Relaxed structures from a DFT study of these cases:
- pentakis(dimethylamido)tantalum adsorbed on a full inhibitor layer of bis(dimethylamino)dimethylsilane (bound by SiMe2(NMe2)2 + H* → SiC4H12N* + C2H7N; 2.1 per nm²) on amorphous SiO2 with 4.1 OH per nm²
- the reaction O-H* + Ta(NMe2)5 → O-Ta(NMe2)4* + HNMe2 (Ta(NMe2)5 = pentakis(dimethylamido)tantalum) at a full inhibitor layer of bis(dimethylamino)dimethylsilane (bound by SiMe2(NMe2)2 + H* → SiC4H12N* + C2H7N; 2.1 per nm²) on amorphous SiO2 with 4.1 OH per nm²
- the reaction O-[C4H12NSi]* + Ta(NMe2)5 → O-Ta(NMe2)4* + [C4H12NSi]NMe2 (Ta(NMe2)5 = pentakis(dimethylamido)tantalum) at a full inhibitor layer of bis(dimethylamino)dimethylsilane (bound by SiMe2(NMe2)2 + H* → SiC4H12N* + C2H7N; 2.1 per nm²) on amorphous SiO2 with 4.1 OH per nm²
- pentakis(dimethylamido)tantalum adsorbed on a full inhibitor layer of bis(dimethylamino)dimethylsilane (bound by SiMe2(NMe2)2 + H* → SiC4H12N* + C2H7N; 2.1 per nm²), less one molecule per cell, on amorphous SiO2 with 4.1 OH per nm²
- the reaction O-H* + Ta(NMe2)5 → O-Ta(NMe2)4* + HNMe2 (Ta(NMe2)5 = pentakis(dimethylamido)tantalum) at a full inhibitor layer of bis(dimethylamino)dimethylsilane (bound by SiMe2(NMe2)2 + H* → SiC4H12N* + C2H7N; 2.1 per nm²), less one molecule per cell, on amorphous SiO2 with 4.1 OH per nm²
- the reaction O-[C4H12NSi]* + Ta(NMe2)5 → O-Ta(NMe2)4* + [C4H12NSi]NMe2 (Ta(NMe2)5 = pentakis(dimethylamido)tantalum) at a full inhibitor layer of bis(dimethylamino)dimethylsilane (bound by SiMe2(NMe2)2 + H* → SiC4H12N* + C2H7N; 2.1 per nm²), less one molecule per cell, on amorphous SiO2 with 4.1 OH per nm²

They can include metastable forms and reference structures, such as a clean host or a free molecule. Learned potentials proposed many of the starting structures, and made any amorphous part.

A slab (C12H45N3O60Si32), relaxed in r2SCAN+rVV10 with the first 34 atoms held:
152
Lattice="12.0481 0 0 -0.1842 12.0409 0 0 0 27.5" pbc="T T F"
H 6.495 8.504 6
H 1.397 2.37 6.221
H 5.891 4.253 6.189
H 11.44 11.547 6.235
O 0.269 11.591 6.618
O 0.771 2.226 6.933
O 8.161 3.645 7.092
H 10.633 4.226 7.212
Si 6.606 3.958 7.436
Si 6.571 8.685 7.449
Si 0.771 0.764 7.654
O 7.192 10.182 7.743
H 2.94 4.14 7.884
Si 9.444 3.98 8.027
O 5.941 2.668 8.148
O 7.549 7.546 8.092
O 5.076 8.57 8.086
O 2.237 0.405 8.21
O 6.488 5.182 8.481
O 9.145 0.083 8.704
O 11.695 0.874 8.784
O 9.067 5.368 8.81
O 3.884 10.753 8.875
O 9.703 2.679 8.951
Si 7.654 6.183 8.968
Si 7.948 10.878 9
Si 3.326 0.06 9.347
Si 10.2 1.178 9.301
Si 4.285 9.267 9.312
O 8.806 9.659 9.647
O 2.968 8.441 9.835
O 6.863 11.426 10.101
O 5.329 9.28 10.562
O 2.308 11.819 10.685
Si 3.018 4.304 9.336
O 3.021 5.898 9.48
O 4.475 1.163 9.663
Si 5.368 2.514 9.667
O 4.386 3.744 9.991
O 1.807 3.617 10.169
O 7.319 6.457 10.524
Si 2.851 7.029 10.591
O 6.553 2.632 10.79
O 10.337 1.071 10.9
Si 9.196 9.474 11.214
O 1.411 6.806 11.303
O 11.735 3.241 11.548
O 10.68 10.014 11.453
O 4.132 7.042 11.601
Si 1.302 3.324 11.683
O 9.013 7.965 11.742
Si 7.099 11.484 11.706
Si 10.489 2.301 11.937
O 9.071 3.147 11.861
Si 4.968 8.413 11.922
O 7.974 0.851 12.016
Si 7.602 2.412 12.007
Si 7.661 7.092 11.966
Si 2.005 0.304 12.132
O 8.164 10.348 12.107
O 1.985 1.94 12.221
O 0.303 11.86 12.308
O 6.414 7.993 12.505
O 1.644 4.591 12.666
Si 11.448 10.608 12.743
O 5.859 11.353 12.735
Si 1.122 6.141 12.761
O 3.98 9.283 12.852
O 7.931 5.969 13.074
O 0.347 9.391 13.215
O 11.635 6.21 13.299
O 2.722 11.623 13.27
O 10.782 1.774 13.423
O 7.08 2.742 13.503
H 9.33 3.9 13.569
O 1.89 7.166 13.78
O 10.378 11.189 13.831
Si 3.355 10.289 13.958
Si 1.124 8.514 14.336
H 7.921 10.261 14.351
Si 5.942 11.308 14.392
Si 10.308 0.643 14.479
O 9.325 4.248 14.471
Si 8.537 5.665 14.548
H 4.796 6.808 14.604
O 8.744 0.934 14.745
Si 7.405 1.855 14.864
Si 11.245 6.565 14.871
O 2.287 9.487 14.885
O 7.116 10.307 14.879
O 4.544 10.733 14.941
O 6.223 0.758 14.982
O 9.642 6.798 14.957
H 5.832 8.142 15.134
O -0.041 7.958 15.317
C 5.195 7.327 15.481
O 7.386 5.541 15.658
O 11.15 0.753 15.836
O 11.783 5.394 15.805
H 4.354 7.771 16.02
H 1.973 3.504 16.133
H 7.521 3.711 16.076
H 4.664 4.213 16.13
H 1.807 0.728 16.183
O 7.394 2.756 16.186
H 10.125 9.676 16.378
H 0.493 2.644 16.543
Si 6.105 6.139 16.571
H 2.683 11.424 16.63
H 7.478 8.514 16.847
C 1.219 3.371 16.914
H 8.88 10.831 16.881
C 1.812 12.007 16.94
C 5.053 4.685 17.036
H 2.343 6.425 17.005
C 9.874 10.44 17.118
N 0.66 11.131 17.086
H 10.088 3.539 17.179
Si 11.127 11.81 17.168
Si 0.388 4.983 17.27
H 1.816 9.447 17.54
H 5.594 3.916 17.588
H 4.2 5.008 17.635
H 9.166 4.953 17.711
H 1.712 2.952 17.792
C 1.606 6.283 17.8
C 7.565 8.067 17.839
H 2.264 0.476 17.879
C 0.962 10 17.945
C 9.927 4.218 18.019
N 6.704 6.908 17.971
H 1.125 7.245 17.977
H 8.622 7.806 17.995
H 0.112 9.317 17.991
H 9.797 9.952 18.092
N 11.166 4.865 18.414
H 7.299 8.839 18.572
C 11.021 0.845 18.658
H 9.981 1.178 18.697
H 11.653 1.735 18.662
H 2.146 5.999 18.706
H 9.509 3.635 18.847
H 1.223 10.3 18.973
C 6.76 6.316 19.291
H 10.294 6.571 19.333
H 6.105 5.448 19.356
C 10.998 5.75 19.546
H 11.224 0.283 19.574
H 7.778 5.994 19.555
H 11.949 6.191 19.841
H 6.439 7.039 20.05
H 10.603 5.199 20.408

A slab (C22H75N8O60Si32Ta), relaxed in r2SCAN+rVV10 with the first 34 atoms held:
198
Lattice="12.0481 0 0 -0.1842 12.0409 0 0 0 32.5" pbc="T T F"
H 6.495 8.504 6
H 1.397 2.37 6.221
H 5.891 4.253 6.189
H 11.44 11.547 6.236
O 0.269 11.591 6.618
O 0.771 2.226 6.933
O 8.161 3.645 7.092
H 10.633 4.226 7.212
Si 6.606 3.958 7.436
Si 6.571 8.685 7.449
Si 0.771 0.764 7.654
O 7.192 10.182 7.744
H 2.94 4.14 7.884
Si 9.444 3.98 8.027
O 5.941 2.668 8.148
O 7.549 7.546 8.092
O 5.076 8.57 8.086
O 2.237 0.405 8.21
O 6.488 5.182 8.481
O 9.145 0.083 8.704
O 11.695 0.874 8.784
O 9.067 5.368 8.81
O 3.884 10.753 8.875
O 9.703 2.679 8.951
Si 7.654 6.183 8.968
Si 7.948 10.878 9.001
Si 3.326 0.06 9.347
Si 10.2 1.178 9.301
Si 4.285 9.267 9.312
O 8.806 9.659 9.647
O 2.968 8.441 9.835
O 6.863 11.426 10.101
O 5.329 9.28 10.562
O 2.308 11.819 10.685
Si 3.005 4.294 9.337
O 2.997 5.89 9.473
O 4.48 1.162 9.665
Si 5.379 2.516 9.692
O 4.377 3.741 9.991
O 1.784 3.609 10.168
O 7.324 6.46 10.518
Si 2.838 7.023 10.585
O 10.301 1.08 10.909
O 6.514 2.633 10.886
Si 9.202 9.48 11.209
O 1.395 6.782 11.298
O 10.68 10.044 11.425
O 11.722 3.205 11.605
O 4.136 7.021 11.579
Si 1.292 3.308 11.686
O 9.026 7.971 11.743
Si 7.085 11.479 11.702
Si 4.969 8.394 11.901
Si 10.455 2.281 11.991
O 9.037 3.126 11.959
Si 7.675 7.09 11.954
Si 2.015 0.311 12.127
O 7.912 0.845 12.099
Si 7.554 2.413 12.143
O 8.171 10.355 12.102
O 2.01 1.943 12.223
O 0.301 11.901 12.315
O 6.426 7.995 12.476
O 1.659 4.573 12.666
Si 11.456 10.628 12.714
O 5.819 11.273 12.678
Si 1.123 6.113 12.762
O 3.948 9.267 12.787
O 7.94 5.947 13.045
O 0.403 9.414 13.1
O 2.755 11.62 13.234
O 11.663 6.117 13.385
O 10.752 1.73 13.476
O 7.1 2.745 13.673
O 1.892 7.168 13.743
H 9.252 3.839 13.811
O 10.383 11.155 13.828
Si 3.367 10.274 13.907
H 7.853 10.119 14.121
Si 1.138 8.541 14.246
H 4.635 6.994 14.283
Si 5.943 11.247 14.328
Si 10.26 0.585 14.52
O 9.267 4.325 14.646
Si 8.499 5.751 14.556
O 8.722 0.929 14.82
H 5.767 8.281 14.788
O 2.301 9.478 14.827
O 7.155 10.268 14.771
O 6.188 0.687 14.904
Si 11.22 6.64 14.893
O 9.625 6.891 14.882
O 4.558 10.665 14.907
H 1.423 0.754 15.149
Si 7.354 1.808 15.055
C 5.074 7.519 15.134
O -0.064 8.054 15.205
O 7.344 5.849 15.649
H 4.215 4.728 15.735
H 4.265 8.025 15.664
H 2.941 0.121 15.809
O 11.063 0.622 15.908
H 1.854 3.658 15.974
C 1.917 0.406 16.057
O 11.66 5.651 16.074
H 2.603 6.678 16.07
Si 5.916 6.369 16.295
O 7.259 2.474 16.488
H 9.631 10.018 16.521
C 4.872 4.874 16.597
N 1.017 11.314 16.628
H 1.98 1.254 16.744
H 5.505 3.991 16.68
H 5.181 1.255 16.783
H 10.453 3.863 16.819
H 3.864 2.416 16.936
H 11.146 9.222 16.886
H 7.563 11.176 16.88
H 0.548 3.021 16.96
C 1.385 3.722 16.96
C 2.077 6.751 17.021
H 8.218 7.834 16.961
H 8.182 4.126 17.058
H 1.652 7.752 17.101
Si 11.438 11.641 17.084
H 9.707 2.304 17.154
Si 0.781 5.442 17.235
H 7.072 9.15 17.249
C 10.496 10.041 17.189
H 2.712 10.201 17.189
H 8.821 0.393 17.482
C 4.476 1.688 17.48
H 4.245 4.92 17.487
C 9.923 3.283 17.571
C 7.432 8.188 17.63
C 1.807 10.624 17.635
H 2.118 3.389 17.694
N 6.367 7.202 17.742
H 3.805 0.896 17.826
H 2.812 6.651 17.821
C 7.867 11.72 17.78
N 8.663 3.962 17.943
H 9.664 5.816 17.914
H 5.293 10.949 17.901
H 1.23 9.802 18.071
H 10.136 9.85 18.202
H 4.779 8.526 18.29
N 6.932 0.347 18.394
H 11.544 7.58 18.434
H 10.541 3.171 18.458
C 8.944 5.279 18.536
H 8.333 10.999 18.463
H 2.117 11.284 18.463
N 5.142 2.307 18.61
H 8.025 5.852 18.598
H 7.885 8.364 18.615
C 11.579 0.513 18.699
H 0.184 1.39 18.675
Ta 7.163 2.309 18.706
C 5.331 7.645 18.655
N 0.119 5.609 18.812
H 4.612 6.846 18.84
C 5.735 11.44 18.782
H 10.571 0.84 18.956
H 6.096 5.053 18.951
H 3.534 3.499 19.312
C 11.804 6.933 19.275
H 4.939 11.926 19.345
H 6.155 10.637 19.409
H 0.623 3.7 19.526
H 9.377 5.166 19.529
H 11.754 11.9 19.499
C 4.143 2.629 19.606
H 5.776 7.914 19.621
H 3.442 1.789 19.731
H 0.567 7.418 19.84
C 0.401 4.699 19.901
H 10.926 6.888 19.932
N 8.599 1.624 20.043
C 6.166 4.847 20.017
N 6.785 3.569 20.268
H 9.416 3.533 20.403
H 5.15 4.913 20.438
H 7.697 11.706 20.363
H 1.257 5.029 20.512
H 6.749 5.663 20.472
H 10.56 2.191 20.6
H 4.587 2.841 20.572
H 11.584 4.619 20.57
C 9.518 2.508 20.743
H 9.426 11.919 20.703
C 8.62 0.356 20.752
C 6.797 3.316 21.69
H 8.41 0.505 21.823
H 9.34 2.502 21.827
H 7.143 2.31 21.914
H 5.79 3.428 22.123
H 7.437 4.037 22.221

A slab (C20H68N7O60Si32Ta), relaxed in r2SCAN+rVV10 with the first 34 atoms held:
188
Lattice="12.0481 0 0 -0.1842 12.0409 0 0 0 32.5" pbc="T T F"
H 6.495 8.504 6
H 1.397 2.37 6.221
H 5.891 4.253 6.189
H 11.44 11.547 6.236
O 0.269 11.591 6.618
O 0.771 2.226 6.933
O 8.161 3.645 7.092
H 10.633 4.226 7.212
Si 6.606 3.958 7.436
Si 6.571 8.685 7.449
Si 0.771 0.764 7.654
O 7.192 10.182 7.744
H 2.94 4.14 7.884
Si 9.444 3.98 8.027
O 5.941 2.668 8.148
O 7.549 7.546 8.092
O 5.076 8.57 8.086
O 2.237 0.405 8.21
O 6.488 5.182 8.481
O 9.145 0.083 8.704
O 11.695 0.874 8.784
O 9.067 5.368 8.81
O 3.884 10.753 8.875
O 9.703 2.679 8.951
Si 7.654 6.183 8.968
Si 7.948 10.878 9.001
Si 3.326 0.06 9.347
Si 10.2 1.178 9.301
Si 4.285 9.267 9.312
O 8.806 9.659 9.647
O 2.968 8.441 9.835
O 6.863 11.426 10.101
O 5.329 9.28 10.562
O 2.308 11.819 10.685
Si 3.007 4.285 9.336
O 2.994 5.88 9.475
O 4.48 1.161 9.665
Si 5.379 2.513 9.691
O 4.382 3.74 9.994
O 1.792 3.578 10.156
O 7.312 6.452 10.514
Si 2.837 7.021 10.578
O 10.312 1.085 10.908
O 6.512 2.617 10.891
Si 9.194 9.46 11.207
O 1.392 6.783 11.286
O 10.685 9.992 11.423
O 11.713 3.223 11.589
O 4.135 7.024 11.57
Si 1.286 3.294 11.674
O 9.024 7.951 11.735
Si 7.091 11.479 11.707
Si 4.969 8.396 11.899
Si 10.456 2.29 11.983
O 9.031 3.128 11.967
Si 7.67 7.078 11.95
Si 1.997 0.284 12.133
O 7.95 0.838 12.087
Si 7.558 2.397 12.139
O 8.154 10.332 12.098
O 1.963 1.915 12.227
O 0.304 11.817 12.321
O 6.433 8.001 12.465
O 1.676 4.56 12.639
Si 1.124 6.095 12.742
Si 11.422 10.578 12.733
O 5.835 11.342 12.715
O 3.953 9.304 12.758
O 7.937 5.931 13.032
O 11.657 6.076 13.342
O 0.27 9.344 13.259
O 2.721 11.616 13.27
O 10.767 1.742 13.467
O 7.075 2.699 13.672
O 1.882 7.136 13.736
H 9.245 3.853 13.781
O 10.306 11.166 13.763
H 4.652 6.733 13.893
Si 3.354 10.26 13.911
H 7.81 10.082 14.135
Si 1.114 8.468 14.327
Si 5.937 11.273 14.367
Si 10.278 0.583 14.493
Si 8.463 5.723 14.559
H 5.404 8.206 14.606
O 9.146 4.254 14.654
O 8.75 0.936 14.843
C 4.851 7.292 14.805
O 2.313 9.419 14.817
O 7.132 10.27 14.795
Si 11.225 6.488 14.885
O 9.641 6.815 14.882
O 4.542 10.678 14.91
O 6.215 0.689 15.03
Si 7.394 1.81 15.057
H 3.886 7.566 15.23
O 0.012 7.834 15.334
H 4.035 4.643 15.516
H 1.661 0.403 15.597
O 7.276 5.906 15.6
H 10.273 9.284 15.785
O 11.127 0.527 15.852
O 11.58 5.33 15.927
Si 5.746 6.31 16.06
H 5.449 3.873 16.235
C 4.787 4.735 16.304
H 8.971 10.307 16.368
H 2.708 11.465 16.414
O 7.377 2.507 16.513
H 1.306 2.939 16.47
H 2.44 6.001 16.492
C 1.695 11.865 16.495
C 9.964 9.927 16.605
N 0.741 10.778 16.658
H 4.738 1.269 16.939
Si 11.164 11.303 16.911
H 7.37 8.854 16.997
H 3.477 2.478 17.229
H 1.868 0.516 17.347
H 11.811 2.619 17.253
C 0.688 3.192 17.336
H 4.284 4.677 17.266
Si 0.319 5.001 17.332
H 4.758 9.08 17.331
H 2.133 9.355 17.321
H 6.79 10.758 17.282
H 8.022 12.02 17.34
C 1.839 6.069 17.4
N 5.963 7.324 17.436
H 1.54 7.111 17.527
H 8.055 7.297 17.451
H 9.865 9.305 17.499
H 10.153 6.784 17.597
C 7.234 7.983 17.647
C 4.174 1.785 17.716
H 3.904 7.584 17.737
C 1.208 9.832 17.66
H 0.46 9.052 17.819
H 6.815 4.965 17.915
C 4.841 8.125 17.876
C 7.307 11.458 17.946
H 1.224 2.86 18.228
H 2.476 5.801 18.247
H 3.575 1.041 18.253
Ta 7.02 2.225 18.471
N 6.538 0.3 18.574
N 5.038 2.507 18.631
C 10.519 6.6 18.608
H 1.417 10.31 18.632
C 10.983 11.935 18.632
N 11.323 5.399 18.65
H 7.314 8.323 18.689
H 7.887 10.868 18.673
H 4.718 11.02 18.653
H 10.206 0.393 18.752
H 11.962 0.599 18.889
H 11.069 7.497 18.942
H 4.932 8.358 18.945
H 9.741 3.365 19.033
C 6.731 5.073 18.995
H 3.512 3.837 19.211
H 5.7 5.374 19.229
H 7.39 5.9 19.283
H 9.644 6.494 19.262
H 11.029 11.103 19.339
C 5.36 11.61 19.321
N 8.618 1.669 19.632
N 7.143 3.856 19.638
C 4.228 3.126 19.652
C 9.699 2.622 19.83
H 4.918 0.249 19.898
H 10.666 2.108 19.855
H 0.365 4.222 20.012
C 11.831 5.146 19.986
H 5.828 10.901 20.02
H 3.625 2.375 20.188
H 4.836 3.654 20.379
H 0.422 5.964 20.355
H 7.629 12.027 20.606
C 8.62 0.708 20.718
H 11.002 5.032 20.693
H 9.571 0.164 20.773
H 9.604 3.155 20.784
C 7.272 4.031 21.061
H 8.055 4.765 21.302
H 6.342 4.418 21.508
H 7.512 3.091 21.555
H 8.494 1.204 21.694

A slab (C22H75N8O60Si32Ta), relaxed in r2SCAN+rVV10 with the first 34 atoms held:
198
Lattice="12.0481 0 0 -0.1842 12.0409 0 0 0 32.5" pbc="T T F"
H 6.495 8.504 6
H 1.397 2.37 6.221
H 5.891 4.253 6.189
H 11.44 11.547 6.236
O 0.269 11.591 6.618
O 0.771 2.226 6.933
O 8.161 3.645 7.092
H 10.633 4.226 7.212
Si 6.606 3.958 7.436
Si 6.571 8.685 7.449
Si 0.771 0.764 7.654
O 7.192 10.182 7.744
H 2.94 4.14 7.884
Si 9.444 3.98 8.027
O 5.941 2.668 8.148
O 7.549 7.546 8.092
O 5.076 8.57 8.086
O 2.237 0.405 8.21
O 6.488 5.182 8.481
O 9.145 0.083 8.704
O 11.695 0.874 8.784
O 9.067 5.368 8.81
O 3.884 10.753 8.875
O 9.703 2.679 8.951
Si 7.654 6.183 8.968
Si 7.948 10.878 9.001
Si 3.326 0.06 9.347
Si 10.2 1.178 9.301
Si 4.285 9.267 9.312
O 8.806 9.659 9.647
O 2.968 8.441 9.835
O 6.863 11.426 10.101
O 5.329 9.28 10.562
O 2.308 11.819 10.685
Si 2.998 4.291 9.339
O 3.013 5.889 9.469
O 4.483 1.158 9.665
Si 5.367 2.518 9.659
O 4.365 3.729 9.998
O 1.776 3.612 10.171
O 7.36 6.449 10.537
Si 2.842 7.02 10.579
O 6.606 2.677 10.708
O 10.362 1.083 10.913
Si 9.184 9.52 11.227
O 1.4 6.765 11.29
O 10.636 10.123 11.5
O 4.129 7.034 11.585
O 11.79 3.167 11.712
Si 1.354 3.3 11.712
O 9.036 8.006 11.75
Si 7.075 11.524 11.693
Si 7.623 2.45 11.95
O 9.126 3.13 11.919
Si 4.984 8.391 11.906
O 7.968 0.885 11.958
Si 7.706 7.101 11.972
Si 2.024 0.311 12.133
Si 10.521 2.228 12.06
O 8.113 10.362 12.116
O 2.09 1.939 12.219
O 0.302 11.935 12.352
O 6.425 7.964 12.496
O 1.77 4.572 12.661
O 5.805 11.441 12.682
Si 1.191 6.096 12.766
Si 11.421 10.695 12.795
O 4.043 9.278 12.855
O 8.019 6.026 13.115
O 0.364 9.465 13.172
O 2.752 11.616 13.245
O 6.972 2.837 13.372
O 11.755 6.034 13.432
O 10.741 1.705 13.574
H 9.302 3.89 13.565
O 1.942 7.201 13.707
H 5.35 5.337 13.86
Si 3.406 10.303 13.932
O 10.378 11.221 13.939
H 7.821 10.317 14.101
Si 1.161 8.549 14.241
Si 5.91 11.434 14.338
O 9.305 4.219 14.478
O 8.552 1.044 14.588
Si 8.625 5.685 14.584
Si 10.116 0.623 14.67
H 0.817 0.82 14.82
Si 7.253 1.981 14.755
C 4.886 5.236 14.846
H 3.885 5.665 14.784
H 5.945 8.217 14.8
O 2.342 9.477 14.819
O 7.172 10.536 14.781
O 6.057 0.898 14.899
O 4.565 10.775 14.927
H 4.792 4.168 15.05
Si 11.386 6.534 14.967
O 9.788 6.724 15.032
O 0.014 7.993 15.224
H 2.207 1.684 15.43
C 1.212 1.331 15.7
H 2.384 4.086 15.678
O 7.5 5.678 15.732
H -0.095 10.474 15.694
C 5.781 7.971 15.847
H 0.568 2.19 15.878
O 7.158 2.931 16.034
H 7.508 3.831 15.982
O -0.048 5.585 16.11
Si 5.921 6.151 16.085
H 4.784 8.327 16.118
O 10.477 0.569 16.225
H 8.955 10.236 16.197
H 10.493 2.873 16.43
H 2.636 7.509 16.353
H 6.51 8.549 16.415
H 10.241 9.065 16.539
H 1.153 9.705 16.685
C 0.389 10.466 16.667
C 2.384 4.253 16.755
H 4.773 0.631 16.932
H 3.489 1.819 17.04
C 9.382 9.596 16.965
Si 1.268 0.065 17.072
H 9.376 4.039 17.148
H 3.393 4.533 17.052
H 6.185 11.221 17.149
H 2.124 3.317 17.237
Si 1.21 5.601 17.197
H 8.634 8.824 17.208
C 2.122 7.214 17.267
C 10.221 3.366 17.357
H 11.659 10.222 17.379
H 4.098 10.277 17.444
C 3.884 0.913 17.496
H 5.472 3.712 17.493
N 2.737 11.882 17.482
H 1.457 8.023 17.572
H 11.045 4.001 17.685
N 5.556 5.802 17.725
H 6.2 1.553 17.826
H 2.892 7.099 18.038
H 7.398 10.259 17.999
C 6.824 11.177 18.036
N 7.866 0.305 18.122
N 9.745 10.36 18.148
C 3.286 10.675 18.063
Ta 9.855 0.385 18.238
H 0.438 2.633 18.209
H 2.531 9.9 18.164
C 5.565 4.461 18.277
N 9.861 2.422 18.399
H 10.872 6.475 18.42
H 5.6 7.809 18.375
H 4.197 1.162 18.523
C 7.035 1.436 18.509
H 7.598 2.355 18.489
N 0.339 0.551 18.563
H 6.495 4.255 18.823
N 0.545 5.322 18.771
C 5.689 6.8 18.773
C 0.761 1.909 18.948
H 11.064 8.88 18.853
H 6.15 11.135 18.903
H 4.734 4.331 18.985
H 1.854 1.959 19.061
H 3.697 10.869 19.066
C 11.549 6.214 19.237
C 10.168 9.435 19.172
H 8.846 4.037 19.295
H 6.652 6.72 19.299
H 0.521 10.63 19.293
H 9.396 8.673 19.372
H 6.623 1.273 19.518
H 2.259 4.329 19.475
H 4.898 6.662 19.521
C 9.503 3.198 19.571
C 0.62 11.663 19.622
H -0.091 7.144 19.66
C 1.473 4.994 19.837
H 0.327 2.208 19.9
H 1.672 11.849 19.864
H 10.392 3.648 20.037
H 10.951 5.733 20.019
H 10.401 9.951 20.101
H 8.053 10.797 20.153
N 9.748 0.234 20.282
H 8.986 2.593 20.311
H 1.954 5.887 20.269
H 0.029 11.783 20.524
H 0.949 4.481 20.653
C 8.488 11.485 20.87
H 11.177 1.595 21.04
H 7.874 0.091 21.264
C 10.434 0.881 21.379
H 8.863 10.892 21.716
H 10.93 0.153 22.039
H 9.722 1.43 22.014

A slab (C16H57N6O60Si31Ta), relaxed in r2SCAN+rVV10 with the first 34 atoms held:
171
Lattice="12.0481 0 0 -0.1842 12.0409 0 0 0 32.5" pbc="T T F"
H 6.495 8.504 6
H 1.397 2.37 6.221
H 5.891 4.253 6.189
H 11.44 11.547 6.236
O 0.269 11.591 6.618
O 0.771 2.226 6.933
O 8.161 3.645 7.092
H 10.633 4.226 7.212
Si 6.606 3.958 7.436
Si 6.571 8.685 7.449
Si 0.771 0.764 7.654
O 7.192 10.182 7.744
H 2.94 4.14 7.884
Si 9.444 3.98 8.027
O 5.941 2.668 8.148
O 7.549 7.546 8.092
O 5.076 8.57 8.086
O 2.237 0.405 8.21
O 6.488 5.182 8.481
O 9.145 0.083 8.704
O 11.695 0.874 8.784
O 9.067 5.368 8.81
O 3.884 10.753 8.875
O 9.703 2.679 8.951
Si 7.654 6.183 8.968
Si 7.948 10.878 9.001
Si 3.326 0.06 9.347
Si 10.2 1.178 9.301
Si 4.285 9.267 9.312
O 8.806 9.659 9.647
O 2.968 8.441 9.835
O 6.863 11.426 10.101
O 5.329 9.28 10.562
O 2.308 11.819 10.685
Si 3.022 4.297 9.33
O 3.04 5.894 9.452
O 4.476 1.16 9.663
Si 5.366 2.513 9.656
O 4.386 3.74 9.996
O 1.809 3.603 10.153
O 7.331 6.459 10.526
Si 2.85 7.017 10.567
O 6.59 2.645 10.722
O 10.354 1.085 10.906
O 1.397 6.755 11.248
Si 9.183 9.505 11.23
O 10.635 10.095 11.539
O 11.774 3.231 11.589
O 4.126 7.034 11.585
Si 1.344 3.307 11.681
O 9.02 7.988 11.739
Si 7.079 11.498 11.705
O 9.093 3.153 11.851
Si 4.971 8.398 11.915
O 7.961 0.867 11.997
Si 10.511 2.303 11.964
Si 7.614 2.432 11.952
Si 7.679 7.099 11.966
Si 2.015 0.293 12.14
O 8.126 10.351 12.117
O 2.028 1.928 12.218
O 0.308 11.88 12.363
O 6.408 7.965 12.513
O 1.75 4.574 12.642
Si 1.181 6.107 12.729
O 5.828 11.371 12.716
Si 11.397 10.683 12.842
O 4.005 9.259 12.871
O 7.988 5.99 13.075
O 0.252 9.427 13.322
O 2.739 11.601 13.263
O 7.006 2.819 13.394
O 11.738 6.057 13.37
O 10.764 1.817 13.472
H 9.289 3.882 13.537
O 1.935 7.219 13.659
Si 3.375 10.277 13.963
O 10.368 11.309 13.952
H 5.421 4.543 14.107
H 4.299 5.896 14.211
Si 1.141 8.503 14.314
H 7.971 10.47 14.427
Si 5.913 11.374 14.374
O 9.281 4.202 14.451
Si 8.593 5.67 14.546
Si 10.211 0.771 14.591
O 8.612 1.058 14.68
Si 7.26 1.954 14.776
C 4.812 5.128 14.797
O 6.082 0.857 14.883
Si 11.353 6.45 14.931
O 2.298 9.477 14.878
O 7.138 10.47 14.908
O 4.553 10.733 14.948
O 9.762 6.719 14.964
H 5.905 8.177 15.127
H 4.045 4.466 15.202
O 0.086 7.83 15.331
O 7.475 5.665 15.686
H 9.967 9.298 15.681
H 2.011 3.192 15.873
H 2.714 6.382 15.891
H 0.113 10.468 15.864
O 11.825 5.336 15.979
O 10.8 0.966 16.058
O 7.085 2.872 16.074
H 7.517 3.736 16.097
Si 5.87 5.935 16.101
C 5.679 7.777 16.117
H 4.66 8.073 16.374
H 10.072 3.27 16.486
H 0.622 2.642 16.807
C 1.5 3.293 16.835
H 6.362 8.277 16.807
C 9.837 9.403 16.766
C 2.337 6.293 16.91
C -0.031 10.386 16.949
H 8.777 9.557 16.961
H 4.579 3.546 17.099
Si 0.967 5.049 17.097
H 1.986 7.28 17.225
H 10.149 8.447 17.207
H 0.39 9.426 17.274
N 10.614 10.505 17.288
H 0.552 11.19 17.403
C 9.749 3.444 17.507
H 8.822 4.037 17.501
H 3.185 6.026 17.546
H 7.257 0.998 17.615
H 2.179 2.927 17.607
H 6.408 11.39 17.6
N 5.627 5.276 17.662
Ta 10.21 0.308 17.878
C 5.006 4.011 17.984
H 10.503 4.056 18.012
H 10.682 6.425 18.058
C 7.176 0.073 18.184
N 9.571 2.204 18.223
H 5.73 3.301 18.406
N 8.306 11.583 18.5
H 6.722 6.837 18.553
H 4.205 4.152 18.726
N 0.261 5.25 18.666
C 6.233 5.9 18.822
C 11.371 6.332 18.899
H 7.557 9.656 18.937
H 6.614 0.284 19.105
H 11.864 7.307 19.05
N 11.549 0.351 19.348
H 6.991 5.248 19.278
H 11.79 2.447 19.352
H 7.96 2.921 19.382
C 8.205 10.429 19.374
C 8.962 2.487 19.512
H 1.801 4.183 19.614
H 5.48 6.122 19.591
H 9.184 9.987 19.555
H 11.479 10.312 19.641
H 1.201 1.527 19.757
C 1.111 5.005 19.815
H 10.771 6.124 19.793
C 0.108 1.565 19.874
C -0.151 11.232 20.046
H 0.943 11.185 19.954
H 8.87 1.585 20.119
H 9.561 3.22 20.074
H 1.71 5.886 20.099
H 7.765 10.714 20.339
H 0.507 4.723 20.686
H 11.949 1.675 20.948
H 11.662 11.286 21.117
